Relaxed structures from a DFT study of Ga on Se's site in free-standing monolayer GaSe

They can include metastable forms and reference structures, such as a clean host or a free molecule. Learned potentials proposed many of the starting structures, and made any amorphous part.

A slab (Ga73Se71, charge +2, net moment 1 μB), relaxed in HSE06:
144
Lattice="22.6561 0 0 -11.328 19.6207 0 0 0 21" pbc="T T F"
Se 3.875 2.141 8.047
Se 18.783 2.14 8.048
Se -1.914 5.549 8.03
Se 1.915 5.55 8.03
Se 7.591 2.172 8.138
Se 11.328 2.175 8.147
Se 15.065 2.172 8.138
Se 5.684 5.457 8.147
Se 9.449 5.454 8.145
Se 13.206 5.454 8.144
Se 16.973 5.457 8.146
Se 0 8.739 8.143
Se 7.562 8.731 8.149
Se 15.094 8.731 8.149
Se -3.798 8.757 8.132
Se 3.799 8.757 8.133
Se 11.328 8.728 8.156
Se -5.673 12.004 8.162
Se -1.89 12 8.151
Se 1.891 12 8.152
Se 5.673 12.004 8.163
Se 9.443 11.995 8.171
Se 13.213 11.995 8.17
Se -7.553 15.261 8.173
Se -3.777 15.26 8.166
Se 0 15.259 8.16
Se 3.778 15.26 8.166
Se 7.553 15.261 8.174
Se 11.328 15.259 8.188
Se -9.407 18.517 8.201
Se -5.655 18.521 8.177
Se -1.883 18.522 8.158
Se 1.883 18.522 8.158
Se 5.655 18.521 8.177
Se 9.408 18.517 8.201
Se 0.001 2.278 8.552
Ga 2.213 3.46 9.187
Ga 20.445 3.459 9.187
Ga 11.329 19.528 9.222
Ga 3.83 0.019 9.323
Ga 7.581 0.001 9.316
Ga 11.328 0 9.315
Ga 15.075 0.001 9.316
Ga 18.826 0.018 9.324
Ga 5.735 3.274 9.282
Ga 9.464 3.281 9.307
Ga 13.191 3.281 9.307
Ga 16.921 3.274 9.281
Ga 11.328 6.549 9.309
Ga 0 6.56 9.254
Ga 3.814 6.596 9.276
Ga 7.581 6.557 9.303
Ga 15.075 6.557 9.302
Ga 18.843 6.595 9.275
Ga -1.902 9.828 9.299
Ga 1.902 9.828 9.299
Ga 5.687 9.826 9.312
Ga 9.446 9.808 9.32
Ga 13.21 9.808 9.319
Ga 16.969 9.826 9.311
Ga -3.777 13.079 9.32
Ga 0 13.082 9.314
Ga 3.777 13.079 9.32
Ga 7.555 13.07 9.33
Ga 11.328 13.056 9.336
Ga 15.101 13.07 9.33
Ga -5.653 16.333 9.333
Ga -1.883 16.345 9.321
Ga 1.883 16.345 9.321
Ga 5.653 16.333 9.333
Ga 9.43 16.291 9.349
Ga 13.227 16.291 9.349
Ga 0.001 2.224 11.146
Ga 16.918 3.275 11.749
Ga 2.24 3.39 11.667
Ga 20.416 3.389 11.668
Ga 0 6.514 11.715
Ga 3.801 6.563 11.742
Ga 18.856 6.562 11.742
Ga 3.818 0.011 11.779
Ga 7.578 0 11.773
Ga 11.328 -0.001 11.773
Ga 15.077 0 11.773
Ga 18.837 0.01 11.78
Ga 5.738 3.275 11.75
Ga 9.464 3.28 11.765
Ga 13.192 3.281 11.764
Ga 11.328 6.546 11.769
Ga 7.578 6.553 11.76
Ga 15.078 6.553 11.759
Ga -1.896 9.807 11.754
Ga 1.896 9.807 11.755
Ga 5.677 9.809 11.77
Ga 9.444 9.801 11.778
Ga 13.212 9.801 11.778
Ga 16.979 9.808 11.769
Ga 11.328 13.043 11.796
Ga -3.771 13.069 11.778
Ga 0 13.072 11.772
Ga 3.771 13.069 11.778
Ga 7.549 13.056 11.79
Ga 15.107 13.057 11.789
Ga -5.649 16.331 11.788
Ga -1.882 16.342 11.778
Ga 1.882 16.342 11.778
Ga 5.649 16.33 11.788
Ga 9.422 16.262 11.809
Ga 13.233 16.263 11.809
Ga 11.326 19.254 11.774
Se 7.581 2.18 12.928
Se 11.328 2.179 12.931
Se 15.075 2.18 12.928
Se -1.888 5.432 12.905
Se 1.888 5.433 12.905
Se 5.669 5.449 12.892
Se 16.987 5.449 12.891
Se 9.444 5.452 12.926
Se 13.213 5.452 12.926
Se -3.777 8.713 12.918
Se 0 8.676 12.878
Se 3.778 8.714 12.919
Se 7.553 8.715 12.932
Se 11.328 8.716 12.935
Se 15.103 8.715 12.932
Se -5.658 11.979 12.938
Se -1.883 11.971 12.927
Se 1.883 11.971 12.927
Se 5.659 11.979 12.938
Se 9.437 11.978 12.948
Se 13.22 11.978 12.948
Se -3.768 15.25 12.94
Se 0 15.248 12.934
Se 3.768 15.25 12.941
Se -5.656 18.528 12.928
Se -1.883 18.524 12.934
Se 1.883 18.524 12.934
Se 5.654 18.528 12.928
Se 3.842 2.177 12.965
Se 18.812 2.176 12.965
Se -7.534 15.242 12.966
Se 7.534 15.242 12.966
Se 11.328 15.239 12.97
Se -9.408 18.519 12.966
Se 9.406 18.518 12.967

A slab (Ga73Se71, charge +1, net moment 2 μB), relaxed in HSE06:
144
Lattice="22.6561 0 0 -11.328 19.6207 0 0 0 21" pbc="T T F"
Se 3.813 2.163 8.084
Se 7.564 2.179 8.11
Se 11.327 2.178 8.11
Se 15.091 2.178 8.11
Se 18.842 2.163 8.084
Se -1.892 5.491 8.085
Se 1.891 5.491 8.084
Se 5.666 5.451 8.122
Se 9.442 5.451 8.107
Se 13.213 5.451 8.107
Se 16.989 5.451 8.122
Se -3.782 8.731 8.11
Se -0.001 8.725 8.129
Se 3.78 8.731 8.11
Se 7.553 8.722 8.107
Se 11.327 8.72 8.106
Se 15.102 8.722 8.107
Se -5.663 11.991 8.11
Se -1.888 11.992 8.115
Se 1.887 11.992 8.115
Se 5.662 11.991 8.11
Se 9.439 11.988 8.107
Se 13.216 11.988 8.107
Se -7.546 15.25 8.11
Se -3.775 15.26 8.115
Se -0.001 15.26 8.115
Se 3.773 15.26 8.115
Se 7.544 15.25 8.11
Se 11.327 15.257 8.122
Se -9.407 18.507 8.084
Se -5.661 18.528 8.129
Se -1.887 18.529 8.115
Se 1.886 18.529 8.115
Se 5.659 18.528 8.129
Se 9.406 18.507 8.084
Se -0.001 2.18 8.319
Ga 2.001 3.335 9.217
Ga 20.654 3.335 9.218
Ga 11.327 19.49 9.218
Ga 7.565 0.002 9.272
Ga 11.327 0 9.269
Ga 15.09 0.002 9.272
Ga 5.691 3.271 9.266
Ga 9.45 3.275 9.265
Ga 13.205 3.275 9.265
Ga 16.963 3.271 9.266
Ga 7.565 6.548 9.265
Ga 11.327 6.544 9.262
Ga 15.09 6.548 9.265
Ga -3.791 6.564 9.266
Ga -0.001 6.55 9.269
Ga 3.79 6.564 9.266
Ga -1.897 9.82 9.272
Ga 1.896 9.82 9.272
Ga 5.673 9.816 9.265
Ga 9.443 9.808 9.262
Ga 13.212 9.808 9.262
Ga 16.981 9.816 9.265
Ga -3.777 13.08 9.269
Ga -0.001 13.083 9.271
Ga 3.776 13.08 9.27
Ga 7.551 13.069 9.265
Ga 11.327 13.064 9.265
Ga 15.104 13.069 9.265
Ga -9.427 16.326 9.266
Ga -5.66 16.338 9.272
Ga -1.886 16.349 9.271
Ga 1.885 16.349 9.271
Ga 5.659 16.338 9.272
Ga 9.426 16.326 9.266
Ga -7.544 19.615 9.269
Ga 7.542 19.615 9.269
Ga 7.565 0.001 11.728
Ga 11.327 0 11.727
Ga 15.09 0.001 11.728
Ga 5.72 3.276 11.727
Ga 9.455 3.277 11.722
Ga 13.199 3.277 11.722
Ga 16.935 3.276 11.727
Ga 2.177 3.437 11.681
Ga 20.478 3.437 11.682
Ga -0.001 6.545 11.728
Ga 11.327 6.545 11.72
Ga 3.809 6.586 11.727
Ga 7.571 6.551 11.721
Ga 15.084 6.551 11.721
Ga 18.846 6.586 11.727
Ga -1.897 9.821 11.728
Ga 1.896 9.821 11.728
Ga 5.678 9.82 11.722
Ga 9.444 9.808 11.72
Ga 13.211 9.808 11.72
Ga 16.977 9.82 11.722
Ga -3.777 13.08 11.727
Ga -0.001 13.084 11.727
Ga 3.776 13.08 11.727
Ga 7.549 13.063 11.722
Ga 11.327 13.058 11.721
Ga 15.105 13.063 11.722
Ga -5.659 16.338 11.728
Ga -1.886 16.349 11.727
Ga 1.884 16.349 11.727
Ga 5.658 16.338 11.728
Ga 9.417 16.298 11.727
Ga 13.238 16.299 11.727
Ga 11.327 19.286 11.682
Ga -7.548 19.618 11.728
Ga 7.547 19.618 11.728
Ga 0 2.18 11.89
Se 3.831 2.176 12.916
Se 7.579 2.179 12.89
Se 11.327 2.18 12.883
Se 15.076 2.179 12.89
Se 18.823 2.176 12.916
Se -1.914 5.5 12.916
Se 1.912 5.5 12.916
Se 5.675 5.457 12.873
Se 9.445 5.453 12.88
Se 13.21 5.453 12.879
Se 16.98 5.457 12.873
Se -3.79 8.744 12.89
Se -0.001 8.72 12.872
Se 3.789 8.744 12.89
Se 7.557 8.723 12.88
Se 11.327 8.72 12.877
Se 15.098 8.723 12.879
Se -5.665 11.99 12.883
Se -1.888 11.993 12.884
Se 1.886 11.993 12.884
Se 5.663 11.99 12.883
Se 9.439 11.984 12.879
Se 13.216 11.984 12.879
Se -7.539 15.237 12.889
Se 7.537 15.237 12.89
Se 11.327 15.247 12.873
Se -3.774 15.259 12.884
Se -0.001 15.26 12.884
Se 3.772 15.259 12.884
Se -9.41 18.484 12.916
Se -5.665 18.531 12.872
Se -1.886 18.528 12.884
Se 1.885 18.528 12.884
Se 5.664 18.531 12.873
Se 9.408 18.484 12.916

A slab (Ga73Se71, charge +1, net moment 2 μB), relaxed in HSE06:
144
Lattice="22.6561 0 0 -11.328 19.6207 0 0 0 21" pbc="T T F"
Se 3.837 2.15 8.054
Se 7.575 2.177 8.107
Se 11.331 2.177 8.107
Se 15.087 2.177 8.108
Se 18.826 2.15 8.058
Se 5.667 5.449 8.13
Se 9.445 5.45 8.105
Se 13.216 5.45 8.106
Se 16.993 5.45 8.13
Se -1.89 5.512 8.058
Se 1.894 5.514 8.055
Se -3.782 8.737 8.108
Se 0.003 8.721 8.139
Se 3.787 8.737 8.109
Se 7.556 8.721 8.105
Se 11.331 8.719 8.105
Se 15.104 8.721 8.106
Se -5.659 11.99 8.107
Se -1.884 11.992 8.112
Se 1.89 11.992 8.112
Se 5.665 11.99 8.108
Se 9.442 11.987 8.105
Se 13.219 11.987 8.105
Se -7.538 15.243 8.107
Se 7.543 15.243 8.109
Se -3.77 15.259 8.111
Se 0.003 15.259 8.112
Se 3.775 15.259 8.112
Se 11.33 15.259 8.13
Se -9.384 18.493 8.054
Se -5.66 18.529 8.137
Se -1.883 18.527 8.111
Se 1.889 18.527 8.112
Se 5.665 18.528 8.139
Se 9.388 18.494 8.055
Se 0.007 2.177 8.708
Ga 20.522 3.412 9.25
Ga 7.572 0.001 9.272
Ga 11.33 -0.001 9.267
Ga 15.089 0.001 9.273
Ga 5.704 3.261 9.265
Ga 9.457 3.275 9.265
Ga 13.205 3.275 9.265
Ga 16.957 3.262 9.268
Ga 2.151 3.419 9.251
Ga 0.002 6.544 9.278
Ga 7.57 6.548 9.264
Ga 11.33 6.543 9.261
Ga 15.09 6.548 9.265
Ga -3.787 6.575 9.268
Ga 3.789 6.574 9.265
Ga -1.896 9.823 9.273
Ga 1.901 9.823 9.273
Ga 5.679 9.818 9.266
Ga 9.446 9.807 9.261
Ga 13.215 9.807 9.261
Ga 16.982 9.818 9.265
Ga -3.773 13.079 9.267
Ga 0.003 13.083 9.269
Ga 3.778 13.079 9.268
Ga 7.553 13.064 9.266
Ga 11.33 13.061 9.264
Ga 15.108 13.064 9.265
Ga -9.412 16.321 9.265
Ga -5.654 16.333 9.272
Ga -1.882 16.348 9.268
Ga 1.888 16.348 9.269
Ga 5.66 16.333 9.273
Ga 9.418 16.322 9.265
Ga 11.331 19.32 9.251
Ga -7.546 19.617 9.275
Ga 7.55 19.617 9.278
Ga 0.004 2.178 11.416
Ga 3.771 0.003 11.74
Ga 7.57 0.002 11.726
Ga 11.33 -0.001 11.725
Ga 15.091 0.002 11.728
Ga 18.889 0.003 11.743
Ga 5.711 3.266 11.73
Ga 9.458 3.277 11.721
Ga 13.203 3.276 11.722
Ga 16.949 3.267 11.733
Ga 2.188 3.44 11.719
Ga 20.475 3.439 11.719
Ga 0.002 6.531 11.742
Ga 7.573 6.55 11.719
Ga 11.33 6.544 11.719
Ga -3.795 6.58 11.733
Ga 3.797 6.578 11.731
Ga 15.087 6.55 11.72
Ga -1.896 9.821 11.728
Ga 1.901 9.821 11.728
Ga 5.681 9.819 11.722
Ga 9.447 9.807 11.719
Ga 13.214 9.807 11.719
Ga 16.98 9.819 11.722
Ga -3.774 13.079 11.725
Ga 0.003 13.082 11.725
Ga 3.779 13.079 11.726
Ga 7.553 13.062 11.723
Ga 11.33 13.058 11.72
Ga 15.108 13.062 11.721
Ga -9.413 16.313 11.73
Ga -5.656 16.334 11.726
Ga -1.883 16.348 11.724
Ga 1.888 16.348 11.725
Ga 5.661 16.335 11.728
Ga 9.418 16.314 11.731
Ga 11.331 19.277 11.719
Se 3.838 2.169 12.945
Se 7.582 2.179 12.887
Se 11.33 2.179 12.881
Se 15.079 2.179 12.889
Se 18.823 2.171 12.946
Se -1.908 5.504 12.945
Se 1.912 5.504 12.946
Se 5.674 5.453 12.863
Se 9.447 5.452 12.879
Se 13.213 5.452 12.879
Se 16.985 5.455 12.866
Se -3.788 8.743 12.889
Se 0.002 8.719 12.866
Se 3.792 8.742 12.888
Se 7.56 8.722 12.879
Se 11.33 8.719 12.876
Se 15.101 8.723 12.879
Se -5.661 11.99 12.881
Se -1.884 11.994 12.883
Se 1.89 11.993 12.883
Se 5.666 11.989 12.882
Se 9.443 11.983 12.879
Se 13.218 11.984 12.879
Se -7.536 15.235 12.887
Se 7.542 15.236 12.888
Se -3.769 15.258 12.882
Se 0.003 15.259 12.88
Se 3.774 15.258 12.883
Se 11.331 15.25 12.864
Se -9.4 18.482 12.945
Se -5.662 18.53 12.863
Se -1.883 18.526 12.882
Se 1.887 18.526 12.883
Se 5.666 18.53 12.866
Se 9.406 18.484 12.946

A slab (Ga73Se71, net moment 1 μB), relaxed in HSE06:
144
Lattice="22.6561 0 0 -11.328 19.6207 0 0 0 21" pbc="T T F"
Se 3.807 2.167 8.063
Se 7.567 2.176 8.081
Se 11.328 2.174 8.07
Se 15.089 2.175 8.081
Se 18.85 2.167 8.063
Se -1.896 5.474 8.071
Se 1.898 5.475 8.071
Se 5.666 5.451 8.096
Se 9.443 5.455 8.072
Se 13.214 5.455 8.072
Se 16.991 5.451 8.096
Se -3.783 8.73 8.089
Se 0 8.709 8.115
Se 3.784 8.73 8.09
Se 7.555 8.728 8.082
Se 11.328 8.73 8.079
Se 15.101 8.728 8.081
Se -5.667 12 8.091
Se -1.887 11.987 8.095
Se 1.888 11.987 8.095
Se 5.668 12 8.092
Se 9.443 12.003 8.094
Se 13.214 12.003 8.094
Se -7.557 15.271 8.108
Se -3.777 15.26 8.098
Se 0 15.255 8.093
Se 3.778 15.26 8.098
Se 7.557 15.271 8.108
Se 11.328 15.281 8.126
Se -9.433 18.547 8.141
Se -5.668 18.532 8.123
Se -1.887 18.524 8.091
Se 1.888 18.524 8.091
Se 5.669 18.532 8.124
Se 9.434 18.547 8.141
Se 0.001 2.243 8.303
Ga 7.563 0.004 9.249
Ga 11.328 0 9.237
Ga 15.093 0.004 9.249
Ga 5.679 3.262 9.236
Ga 9.451 3.274 9.226
Ga 13.205 3.274 9.226
Ga 16.978 3.262 9.236
Ga 7.559 6.546 9.233
Ga 11.328 6.546 9.227
Ga 15.098 6.546 9.232
Ga -3.775 6.551 9.245
Ga 3.776 6.551 9.245
Ga -5.67 9.817 9.24
Ga 5.671 9.817 9.241
Ga 9.442 9.816 9.237
Ga 13.215 9.816 9.237
Ga -7.553 13.085 9.249
Ga -3.774 13.078 9.248
Ga 0 13.076 9.248
Ga 3.775 13.078 9.248
Ga -1.886 16.346 9.247
Ga 1.886 16.346 9.247
Ga 0 0.003 9.281
Ga 3.788 0.028 9.278
Ga 18.869 0.028 9.279
Ga 2.024 3.344 9.309
Ga 20.635 3.343 9.308
Ga 0.001 6.518 9.256
Ga -1.893 9.807 9.25
Ga 1.894 9.807 9.251
Ga 7.553 13.085 9.25
Ga 11.328 13.086 9.255
Ga -5.66 16.346 9.261
Ga 5.661 16.346 9.261
Ga -9.434 16.358 9.279
Ga 9.434 16.358 9.28
Ga 3.798 0.015 11.741
Ga 7.573 0.002 11.704
Ga 11.328 -0.001 11.695
Ga 15.083 0.002 11.704
Ga 18.858 0.015 11.741
Ga 5.732 3.264 11.696
Ga 9.465 3.275 11.681
Ga 13.191 3.275 11.68
Ga 16.925 3.264 11.695
Ga 0.001 6.495 11.719
Ga 7.565 6.548 11.688
Ga 11.328 6.547 11.683
Ga 15.092 6.547 11.687
Ga -3.786 6.556 11.703
Ga 3.787 6.557 11.704
Ga -1.893 9.8 11.705
Ga 1.893 9.801 11.706
Ga 5.672 9.816 11.696
Ga 9.443 9.811 11.693
Ga 13.214 9.812 11.693
Ga 16.985 9.816 11.695
Ga -7.547 13.071 11.706
Ga -3.771 13.072 11.705
Ga 0 13.072 11.704
Ga 3.771 13.072 11.706
Ga 7.547 13.071 11.706
Ga 11.328 13.074 11.711
Ga -9.417 16.319 11.736
Ga -5.652 16.336 11.715
Ga -1.882 16.343 11.703
Ga 1.883 16.343 11.703
Ga 5.652 16.336 11.716
Ga 9.417 16.318 11.737
Ga 2.119 3.296 11.772
Ga 20.537 3.296 11.772
Ga 11.327 19.398 11.754
Ga 0 2.257 12.24
Se 11.328 2.18 12.847
Se 5.685 5.453 12.837
Se 9.45 5.453 12.839
Se 13.207 5.453 12.838
Se 16.972 5.453 12.837
Se 0 8.7 12.844
Se 7.559 8.723 12.847
Se 11.328 8.722 12.844
Se 15.098 8.723 12.847
Se 3.93 2.168 12.937
Se 7.611 2.181 12.854
Se 15.045 2.182 12.854
Se 18.726 2.168 12.937
Se -1.928 5.486 12.898
Se 1.93 5.487 12.898
Se -3.794 8.736 12.859
Se 3.794 8.736 12.859
Se -5.662 11.987 12.858
Se -1.885 11.981 12.858
Se 1.885 11.982 12.859
Se 5.663 11.987 12.859
Se 9.439 11.986 12.858
Se 13.218 11.986 12.857
Se -7.53 15.236 12.88
Se -3.764 15.249 12.863
Se 3.764 15.249 12.863
Se 7.531 15.236 12.881
Se 0 15.251 12.858
Se 11.328 15.251 12.877
Se -9.394 18.489 12.923
Se -5.64 18.519 12.861
Se -1.877 18.522 12.855
Se 1.877 18.522 12.855
Se 5.64 18.519 12.861
Se 9.393 18.488 12.924

A slab (Ga73Se71, net moment 1 μB), relaxed in HSE06:
144
Lattice="22.6561 0 0 -11.328 19.6207 0 0 0 21" pbc="T T F"
Se 3.838 2.163 8.009
Se 1.894 5.529 8.016
Se -9.396 18.489 8.014
Se 9.375 18.489 8.021
Se 7.582 2.182 8.09
Se 11.343 2.178 8.104
Se 15.113 2.18 8.127
Se 18.878 2.155 8.134
Se 13.23 5.447 8.11
Se -1.868 5.464 8.133
Se 5.663 5.454 8.116
Se 9.451 5.451 8.092
Se -3.772 8.712 8.127
Se 7.557 8.723 8.086
Se 11.337 8.716 8.095
Se 15.114 8.711 8.111
Se 3.785 8.751 8.092
Se -5.656 11.979 8.105
Se -1.889 11.988 8.112
Se 1.881 11.996 8.105
Se 5.658 11.995 8.086
Se 9.441 11.986 8.087
Se 13.221 11.982 8.093
Se -7.54 15.236 8.092
Se 7.531 15.24 8.093
Se -3.775 15.259 8.102
Se -0.004 15.262 8.107
Se 3.767 15.263 8.106
Se 11.324 15.262 8.118
Se -5.674 18.536 8.127
Se -1.887 18.53 8.102
Se 1.889 18.532 8.112
Se 17.014 5.437 8.158
Se -0.003 8.712 8.154
Se 5.669 18.537 8.155
Se 0.076 2.138 8.868
Ga 3.744 0.021 9.247
Ga 5.684 3.249 9.239
Ga 7.564 6.546 9.244
Ga 3.769 6.576 9.242
Ga 5.677 9.823 9.244
Ga 9.445 9.808 9.242
Ga 7.548 13.065 9.245
Ga 11.329 13.069 9.245
Ga -9.413 16.346 9.242
Ga 9.406 16.341 9.244
Ga 7.557 0.006 9.254
Ga 11.325 0 9.261
Ga 15.093 0 9.282
Ga 9.457 3.274 9.252
Ga 13.219 3.271 9.268
Ga 16.993 3.252 9.301
Ga 20.637 3.347 9.348
Ga 2.24 3.481 9.332
Ga -3.759 6.548 9.302
Ga 0.037 6.524 9.301
Ga 11.334 6.54 9.252
Ga 15.107 6.539 9.275
Ga -5.663 9.808 9.269
Ga -1.893 9.819 9.281
Ga 1.899 9.823 9.266
Ga 13.219 9.807 9.253
Ga -3.777 13.083 9.261
Ga -0.003 13.085 9.263
Ga 3.775 13.081 9.254
Ga 15.108 13.066 9.253
Ga -5.667 16.343 9.255
Ga 5.658 16.335 9.267
Ga -1.892 16.352 9.258
Ga 1.882 16.351 9.263
Ga 11.321 19.224 9.332
Ga 7.582 19.597 9.303
Ga 3.718 0.035 11.72
Ga 7.546 0.012 11.708
Ga 11.315 0 11.718
Ga 15.081 -0.002 11.735
Ga 0.041 2.159 11.658
Ga 5.666 3.257 11.704
Ga 9.445 3.275 11.706
Ga 13.2 3.272 11.723
Ga 7.564 6.548 11.697
Ga 11.328 6.542 11.709
Ga 15.096 6.545 11.73
Ga 3.782 6.591 11.709
Ga -5.672 9.822 11.724
Ga -1.898 9.829 11.734
Ga 1.902 9.828 11.721
Ga 5.68 9.829 11.698
Ga 9.444 9.809 11.699
Ga 13.215 9.81 11.709
Ga -3.782 13.091 11.719
Ga -0.005 13.089 11.719
Ga 3.774 13.081 11.713
Ga 7.544 13.058 11.699
Ga 11.327 13.068 11.699
Ga 15.102 13.075 11.708
Ga 5.654 16.329 11.722
Ga 9.398 16.32 11.711
Ga -9.429 16.359 11.707
Ga -5.677 16.35 11.709
Ga -1.898 16.356 11.714
Ga 1.877 16.35 11.719
Ga 16.957 3.257 11.763
Ga 20.515 3.408 11.821
Ga 2.073 3.478 11.774
Ga 0.025 6.53 11.772
Ga -3.78 6.573 11.764
Ga 11.234 19.357 11.775
Ga 7.568 19.603 11.774
Se 5.669 5.459 12.827
Se 11.323 15.254 12.83
Se -5.69 18.546 12.83
Se 3.828 2.188 12.931
Se 7.569 2.188 12.862
Se 11.319 2.18 12.872
Se 15.064 2.175 12.899
Se 9.442 5.454 12.86
Se 13.208 5.452 12.875
Se 16.984 5.454 12.889
Se 0.002 8.743 12.867
Se 7.558 8.725 12.854
Se 11.328 8.721 12.859
Se 15.098 8.726 12.876
Se -3.79 8.755 12.899
Se 3.805 8.765 12.868
Se -5.669 11.998 12.873
Se -1.893 12.009 12.88
Se 1.884 12.004 12.872
Se 5.663 11.991 12.865
Se 9.439 11.984 12.855
Se 13.213 11.988 12.861
Se -7.551 15.244 12.863
Se 7.527 15.213 12.869
Se -3.785 15.271 12.868
Se -0.011 15.266 12.871
Se 3.761 15.256 12.873
Se -9.424 18.489 12.931
Se -1.902 18.533 12.868
Se 1.868 18.525 12.88
Se 5.642 18.516 12.869
Se 18.797 2.15 12.991
Se -1.902 5.528 12.988
Se 1.948 5.583 12.987
Se 9.352 18.413 12.99

A slab (Ga73Se71, charge -1), relaxed in HSE06:
144
Lattice="22.6561 0 0 -11.328 19.6207 0 0 0 21" pbc="T T F"
Se 3.774 2.174 8.103
Se 7.553 2.179 8.081
Se 11.328 2.175 8.064
Se 15.104 2.179 8.081
Se 18.882 2.174 8.103
Se 5.652 5.443 8.097
Se 9.437 5.449 8.064
Se 13.219 5.449 8.064
Se 17.005 5.443 8.097
Se -1.882 5.451 8.103
Se 1.882 5.452 8.103
Se -3.775 8.721 8.081
Se 0 8.703 8.12
Se 3.775 8.722 8.081
Se 7.55 8.719 8.064
Se 11.328 8.721 8.058
Se 15.106 8.719 8.064
Se -5.659 11.993 8.063
Se -1.886 11.989 8.079
Se 1.886 11.989 8.079
Se 5.66 11.993 8.064
Se 9.441 11.993 8.064
Se 13.216 11.993 8.064
Se -7.551 15.261 8.081
Se -3.776 15.264 8.079
Se 0 15.261 8.077
Se 3.777 15.264 8.079
Se 7.551 15.261 8.081
Se 11.328 15.275 8.097
Se -9.436 18.536 8.103
Se -5.679 18.54 8.121
Se -1.891 18.53 8.079
Se 1.891 18.53 8.079
Se 5.679 18.539 8.121
Se 9.436 18.536 8.103
Se 0 2.18 8.374
Ga 7.551 0.004 9.241
Ga 11.328 0 9.226
Ga 15.105 0.004 9.241
Ga 5.653 3.254 9.249
Ga 9.442 3.268 9.218
Ga 13.214 3.268 9.218
Ga 17.003 3.254 9.249
Ga -3.756 6.539 9.249
Ga 3.756 6.539 9.249
Ga 7.546 6.537 9.221
Ga 11.328 6.539 9.211
Ga 15.111 6.537 9.221
Ga -5.663 9.813 9.218
Ga -1.891 9.808 9.241
Ga 1.891 9.808 9.241
Ga 5.664 9.813 9.218
Ga 9.439 9.811 9.211
Ga 13.217 9.811 9.211
Ga -7.549 13.08 9.218
Ga -3.776 13.081 9.226
Ga 0 13.08 9.23
Ga 3.776 13.081 9.226
Ga 7.549 13.08 9.218
Ga 11.328 13.088 9.221
Ga -5.668 16.349 9.241
Ga 5.668 16.349 9.241
Ga -9.431 16.369 9.249
Ga -1.888 16.351 9.23
Ga 1.888 16.351 9.23
Ga 9.432 16.369 9.249
Ga 3.75 0.016 9.284
Ga 18.907 0.015 9.284
Ga 0 6.51 9.284
Ga 1.977 3.321 9.407
Ga 20.68 3.321 9.407
Ga 11.328 19.519 9.407
Ga 7.562 0.003 11.696
Ga 11.328 -0.001 11.683
Ga 15.095 0.003 11.696
Ga 5.697 3.257 11.706
Ga 9.456 3.27 11.673
Ga 13.2 3.27 11.673
Ga 16.959 3.257 11.706
Ga 7.555 6.542 11.676
Ga 11.328 6.542 11.667
Ga 15.101 6.542 11.676
Ga -3.781 6.576 11.706
Ga 3.782 6.576 11.706
Ga -5.671 9.825 11.673
Ga -1.895 9.817 11.696
Ga 1.896 9.817 11.696
Ga 5.672 9.825 11.673
Ga 9.442 9.81 11.667
Ga 13.215 9.81 11.667
Ga -7.543 13.067 11.673
Ga -3.775 13.081 11.683
Ga 0 13.083 11.686
Ga 3.776 13.081 11.683
Ga 7.544 13.067 11.673
Ga 11.328 13.077 11.676
Ga -9.412 16.328 11.706
Ga -5.662 16.341 11.696
Ga -1.886 16.35 11.686
Ga 1.886 16.35 11.686
Ga 5.662 16.341 11.696
Ga 9.412 16.328 11.706
Ga 3.757 0.011 11.751
Ga 18.899 0.011 11.751
Ga 0 6.519 11.751
Ga 2.003 3.336 11.887
Ga 20.654 3.336 11.887
Ga 11.328 19.489 11.887
Ga 0 2.18 12.432
Se 7.605 2.182 12.847
Se 11.328 2.18 12.834
Se 15.051 2.182 12.847
Se 5.681 5.46 12.834
Se 9.448 5.453 12.823
Se 13.208 5.454 12.823
Se 16.975 5.46 12.835
Se 0 8.744 12.845
Se 7.559 8.726 12.823
Se 11.328 8.72 12.819
Se 15.097 8.726 12.823
Se -3.804 8.765 12.847
Se 3.804 8.765 12.847
Se -5.663 11.991 12.834
Se -1.888 12.002 12.841
Se 1.888 12.002 12.841
Se 5.664 11.991 12.834
Se 9.439 11.982 12.823
Se 13.218 11.982 12.823
Se -7.527 15.214 12.847
Se 7.527 15.214 12.847
Se 11.328 15.241 12.834
Se -3.766 15.255 12.841
Se 0 15.261 12.839
Se 3.766 15.255 12.841
Se -5.643 18.519 12.844
Se -1.878 18.525 12.841
Se 1.879 18.525 12.841
Se 5.644 18.519 12.844
Se 3.909 2.171 12.942
Se 18.748 2.171 12.942
Se -1.946 5.569 12.942
Se 1.946 5.569 12.942
Se -9.366 18.421 12.942
Se 9.366 18.421 12.942
